Be3CS (P3m1)

The formula and the starting structure were drawn at random, so another structure may well be more stable.

Method
We optimised the atoms and lattice with plane-wave PBE+D3(BJ) in VASP, keeping the symmetry. We then ran G0W0@PBE (VASP) and the hybrid HSE06@PBE (GPAW) on the result. For comparison we relaxed it with the machine-learned potential PET-MAD-S 1.6+D3(BJ).

Computing times, on virtual CPUs of a shared server
Method | k-points | One run
PBE+D3(BJ) (VASP) | 10×10×5 | not given
TPSS (Quantum ESPRESSO) | 10×10×5 | 2.2 min on 1 CPU
HSE06@PBE (GPAW) | 6×6×3 | not given
G0W0@PBE (VASP) | 5×5×2 | not given
PET-MAD-S 1.6+D3(BJ) | n/a | under 1 s on 1 CPU
One run is the wall time to compute the 5-atom cell from scratch, at fixed geometry with those k-points, plus any analysis of its bands, orbitals and charges, which differs between methods.

The G0W0@PBE k-mesh misses a band edge, which was reached by a step of 0.57 eV along the PBE+D3(BJ) bands. The formation energy's elemental references include diamond-cubic C and the S8 molecule.

Structure
The crystal is trigonal (P3m1). Its primitive cell in fractional coordinates:
a, b, c = 3.123, 3.123, 6.008 Å; α, β, γ = 90°, 90°, 120°
Be 0.6667 0.3333 0.303
Be 0.3333 0.6667 0.4746
Be 0.6667 0.3333 0.7365
C 0 0 0.378
S 0.3333 0.6667 0.8602

Properties
Band gap (eV): PBE+D3(BJ) gives 1.48, G0W0@PBE gives 2.13, HSE06@PBE gives 2.25
Formation energy (eV/atom): PBE+D3(BJ) gives −0.123, PET-MAD-S 1.6+D3(BJ) gives −0.181
Volume per atom (Å³): PBE+D3(BJ) gives 10.15, PET-MAD-S 1.6+D3(BJ) gives 11.33
Mean static permittivity: PBE+D3(BJ) gives 14.8
Bulk modulus (GPa): PBE+D3(BJ) gives 64, PET-MAD-S 1.6+D3(BJ) gives 80
Mean electronic permittivity: PBE+D3(BJ) gives 8.53

In PBE+D3(BJ) the gap is indirect; the valence edge is mainly C p.

Stability
At 0 K, PBE+D3(BJ) finds no imaginary vibration at the zone centre.